Relaxed surfaces of LaNb3O9 (C2/m)

Miller indices refer to the conventional cell with roughly a = 16.9 Å, b = 5.6 Å, c = 9.8 Å, beta = 125.0°. A slab's termination, or an adsorbate's site, needn't be the most stable one. Unless it was free, the lattice is the bulk crystal's, which may come from another functional.

A (310) slab (6 La, 18 Nb and 54 O atoms), relaxed in r2SCAN with the first 29 atoms held:
78
Lattice="9.7474 0 0 -4.8259 10.7414 0 0 0 26.0754" pbc="T T F"
O -1.739 7.942 11.233
O 0 4.281 11.331
O 1.739 0.62 11.429
O -2.352 5.383 12.071
O -3.935 8.995 12.143
O -0.656 1.822 12.206
O 3.935 1.719 12.284
Nb -1.572 3.517 12.263
O 2.352 5.222 12.267
Nb 6.524 7.038 12.336
O 0.656 8.939 12.26
Nb 4.781 10.647 12.301
La 1.636 2.817 13.117
O 6.528 2.847 13.08
O 4.874 6.422 13.087
La -1.636 10.027 13.057
O 3.219 9.997 13.093
Nb 3.223 5.806 13.838
O 0.891 0.384 13.89
Nb 4.967 2.197 13.872
O -0.656 3.905 13.914
O -2.352 7.622 13.906
Nb 1.572 9.327 13.91
O 5.482 0.28 13.968
O 3.935 3.848 14.031
O 2.352 7.46 14.103
O 3.087 1.482 14.744
O 0 8.563 14.842
O 1.739 4.901 14.941
O 4.49 9.812 7.727
O 6.62 4.206 8.044
O 5.926 7.092 8.108
O 7.344 1.119 8.301
O 2.277 0.794 8.741
O 0.23 4.691 8.728
O -1.143 8.164 8.798
Nb 6.462 2.663 8.948
Nb 3.239 10.162 8.921
O 3.042 5.42 9.109
Nb 4.511 6.64 9.196
O 1.49 9.328 9.225
La -1.803 5.857 9.338
La -3.203 9.401 9.297
O 4.716 2.255 9.413
O 3.873 8.245 9.703
Nb 1.381 4.94 10.073
Nb 3.08 1.472 10.208
Nb 0.037 8.608 10.209
O 0.672 6.769 10.348
O 7.361 3.219 10.447
O 4.285 10.683 10.373
O 2.233 3.146 10.541
O -0.891 10.335 10.526
O 5.679 6.28 10.572
O 0.829 2.525 15.65
O -0.756 6.042 15.667
O -2.353 9.693 15.677
O 5.468 2.32 15.848
Nb -0.179 4.21 15.831
Nb 1.72 0.692 15.884
Nb -1.633 7.882 15.879
O 2.325 9.578 15.888
O 3.763 5.991 16.389
La 1.346 6.992 16.441
La 3.075 3.548 16.65
O 4.868 10.735 16.707
O 7.992 3.57 16.808
O -3.264 7.296 16.808
Nb 6.497 2.553 17.343
O 0.992 4.71 17.278
O -0.538 8.051 17.325
Nb 3.283 10.149 17.299
O 2.487 1.366 17.375
Nb 4.829 6.97 17.613
O 7.133 0.849 18.067
O 3.58 8.456 18.105
O 5.259 3.384 18.266
O 5.007 6.047 19.038

A (31-2) slab (6 La, 18 Nb and 54 O atoms), relaxed in r2SCAN with the first 28 atoms held:
78
Lattice="8.8478 0 0 -0.0391 11.7757 0 0 0 26.0975" pbc="T T F"
O 7.127 7.952 11.221
O 7.115 3.899 11.348
O 7.064 11.623 11.476
O 8.78 5.879 12.091
Nb 0.179 0.07 12.174
O 8.739 1.936 12.243
Nb 0.07 3.959 12.168
O 8.748 9.768 12.17
O 4.608 3.817 12.322
Nb 0.193 7.84 12.284
O 4.586 7.902 12.299
O 4.581 11.747 12.282
La 6.247 1.89 13.142
O 1.8 3.9 13.082
O 1.851 7.798 13.144
La 6.251 9.808 13.083
O 1.806 11.737 13.113
O 7.912 3.797 13.927
Nb 3.457 3.859 13.942
O 7.89 7.882 13.903
O 7.877 11.728 13.943
O 3.759 9.763 13.983
O 3.75 1.93 14.055
O 3.718 5.819 14.134
Nb 3.58 7.74 14.057
Nb 3.471 11.628 14.051
O 5.434 0.076 14.749
O 5.383 7.799 14.877
O 0.785 11.1 7.609
O 1.134 5.1 8.046
O 0.511 7.972 7.999
O 1.776 1.999 8.199
Nb 1.801 0.148 8.81
O 6.544 4.14 8.805
O 6.537 7.869 8.819
O 6.467 11.618 8.834
Nb 1.949 3.747 8.896
Nb 1.943 8.185 9.112
O 3.702 0.023 9.155
La 7.941 6.044 9.237
O 3.768 7.654 9.181
La 7.779 9.83 9.274
O 3.697 4.068 9.376
O 1.838 9.898 9.629
Nb 5.273 11.774 10.197
O 0.701 0.252 10.336
Nb 5.499 3.869 10.254
O 0.903 3.804 10.425
Nb 5.317 7.741 10.394
O 5.428 1.931 10.543
O 5.54 5.888 10.484
O 1.023 7.386 10.518
O 5.404 9.811 10.507
O 5.338 3.782 14.971
O 7.059 1.951 15.668
Nb 7.234 3.978 15.701
O 7.076 5.836 15.673
O 7.062 9.794 15.698
Nb 7.129 7.827 15.836
Nb 7.077 11.678 15.838
O 2.805 3.639 15.943
O 2.935 0.063 15.994
O 2.916 7.78 16.008
O 0.11 0.121 16.721
La 4.861 2.017 16.66
La 4.695 5.853 16.784
O 0.034 7.927 16.805
O 0.002 3.958 16.924
O 6.098 0.181 17.343
O 5.952 3.927 17.345
Nb 1.756 0.05 17.386
Nb 1.742 3.568 17.447
O 6.095 7.527 17.351
Nb 1.751 8.303 17.402
O 1.93 10.15 18.145
O 2.187 1.757 18.156
O 2.66 4.733 18.371
O 2.199 7.292 18.708

A (51-1) slab (8 La, 24 Nb and 72 O atoms), relaxed in r2SCAN with the first 40 atoms held:
104
Lattice="11.2103 0 0 0.177 11.8139 0 0 0 27.5902" pbc="T T F"
Nb 4.196 1.316 11.87
O 4.505 7.27 11.946
O 9.842 7.115 11.991
La 7.163 7.196 11.984
Nb 9.869 1.213 12.084
O 0.131 0.05 12.296
O 3.006 11.801 12.407
O 8.611 11.801 12.407
O 5.703 11.738 12.518
Nb 7.176 10.575 12.731
La 9.882 4.592 12.83
O 7.203 4.673 12.823
O 1.329 4.518 12.868
Nb 1.639 10.471 12.944
O 0.207 9.197 13.339
O 8.482 9.072 13.372
O 3.101 9.29 13.372
O 5.885 9.153 13.473
O 9.912 2.106 13.747
Nb 10.059 7.977 13.731
O 4.221 1.801 13.843
Nb 4.251 7.745 13.859
O 8.425 6.568 14.117
O 11.209 6.431 14.218
O 5.828 6.65 14.218
O 2.893 6.524 14.252
Nb 1.461 5.25 14.646
O 1.77 11.204 14.722
O 7.108 11.048 14.767
La 4.428 11.129 14.76
Nb 7.134 5.147 14.859
O 8.607 3.983 15.072
O 0.094 3.921 15.183
O 5.699 3.921 15.183
O 2.792 3.858 15.294
Nb 4.264 2.695 15.507
La 7.147 8.526 15.606
O 9.805 8.451 15.644
O 4.468 8.606 15.599
Nb 9.937 2.591 15.72
O 8.89 1.065 7.597
O 8.392 10.135 8.149
O 0.156 0.898 8.25
O 0.493 10.047 8.264
Nb 10.028 11.576 8.35
O 9.884 5.265 8.358
La 9.762 2.895 8.978
O 7.414 3.421 9.187
O 2.998 7.951 9.201
O 5.709 8.047 9.205
Nb 7.349 9.04 9.204
O 1.416 3.281 9.25
Nb 1.361 8.898 9.409
O 8.464 7.674 9.563
O 11.306 7.618 9.678
Nb 9.924 6.221 9.864
O 9.64 0.231 10.101
La 1.523 0.801 10.126
O 3.885 0.699 10.178
Nb 4.358 6.759 10.156
O 2.99 5.441 10.342
O 5.776 5.56 10.359
O 11.144 5.019 10.744
Nb 1.719 4.079 10.825
O 8.481 5.351 10.785
Nb 7.002 3.768 10.901
O 1.613 9.967 10.892
O 7.195 9.672 10.955
O 11.083 2.361 11.056
O 5.587 2.64 11.396
O 8.596 2.732 11.406
O 2.688 2.613 11.548
O 0.235 1.295 16.042
O 5.537 1.175 16.184
O 8.546 1.267 16.194
O 3.05 1.547 16.534
O 7.115 6.049 16.635
Nb 7.131 0.139 16.689
O 1.487 5.755 16.698
O 5.829 10.371 16.805
O 3.166 10.702 16.846
Nb 1.38 11.642 16.765
O 8.534 10.161 17.231
O 11.32 10.281 17.248
O 10.248 3.209 17.412
Nb 9.952 8.962 17.434
La 1.4 3.107 17.464
O 4.493 3.676 17.489
Nb 4.386 9.5 17.726
O 3.004 8.103 17.912
O 5.846 8.047 18.027
Nb 1.739 6.823 18.181
O 1.507 0.627 18.34
O 6.719 0.486 18.403
Nb 6.961 6.681 18.386
O 8.601 7.675 18.385
O 11.312 7.771 18.389
La 4.371 1.013 18.613
Nb 4.282 4.145 19.241
O 4.426 10.456 19.232
O 2.767 3.01 19.34
O 2.607 5.675 19.326
O 5.918 5.586 19.441
O 5.243 2.842 19.993

A (11-1) slab (6 La, 18 Nb and 54 O atoms), relaxed in r2SCAN with the first 38 atoms held:
78
Lattice="8.795 0 0 -1.7035 8.6822 0 0 0 31.7332" pbc="T T F"
O 3.553 7.919 12.539
O 7.067 1.495 12.634
O 1.666 5.865 12.592
O 0.051 3.831 12.717
Nb 7.13 3.196 13.402
O 6.322 7.578 13.363
Nb 1.824 7.846 13.517
O 2.633 3.464 13.556
O 0.108 7.21 14.201
O 3.591 0.865 14.284
O 7.288 5.177 14.327
O 5.401 3.123 14.379
O 2.658 6.836 15.012
Nb 3.677 2.644 15.094
O 7.979 2.783 15.113
La 0.92 4.825 15.051
Nb 6.998 7.081 15.055
O 0.06 0.126 15.867
O 1.801 2.458 15.853
O 3.606 4.467 15.867
O 5.41 6.476 15.88
O -0.767 6.151 16.621
Nb 3.535 6.29 16.639
Nb 0.213 1.854 16.678
O 4.553 2.098 16.721
La 6.292 4.11 16.682
O -0.077 3.757 17.407
O 1.81 5.811 17.354
O 3.62 8.069 17.449
O 7.103 1.724 17.532
Nb 5.387 1.089 18.217
O 4.579 5.47 18.177
Nb 0.081 5.738 18.331
O 0.89 1.356 18.37
O 7.16 5.103 19.016
O 5.545 3.07 19.141
O 0.145 7.44 19.099
O 3.658 1.016 19.194
O 0.31 4.373 7.433
Nb -0.162 3.795 8.962
O 4.194 5.777 8.962
O 0.406 1.953 9.12
O 6.768 4.236 9.203
O 0.887 8.502 9.161
La 2.543 7.171 10.14
O 6.047 0.048 10.204
Nb 1.47 0.783 10.231
O 0.804 4.872 10.245
Nb 5.251 4.975 10.177
O 5.707 6.539 11.014
O -1.64 8.536 11.004
O 3.608 4.527 11.126
O 2.121 2.27 11.158
O 0.923 8.2 11.786
Nb 5.23 8.487 11.757
Nb 1.973 4.044 11.927
O 6.378 4.169 11.922
La -0.857 6.192 12.041
La 8.068 2.742 19.692
O 0.833 4.765 19.811
Nb 5.238 4.89 19.806
O 6.289 0.735 19.948
Nb 1.982 0.448 19.976
O 3.603 4.407 20.608
O 5.09 6.664 20.575
O 0.056 0.398 20.729
O 1.504 2.395 20.72
O 2.868 0.205 21.529
O 6.407 4.062 21.488
Nb 5.741 8.151 21.502
La 4.668 1.763 21.593
Nb 1.96 3.959 21.556
O 0.443 4.699 22.531
O 6.324 0.432 22.572
O 6.805 6.982 22.613
O 3.017 3.157 22.771
Nb 7.373 5.139 22.771
O 6.901 4.561 24.3
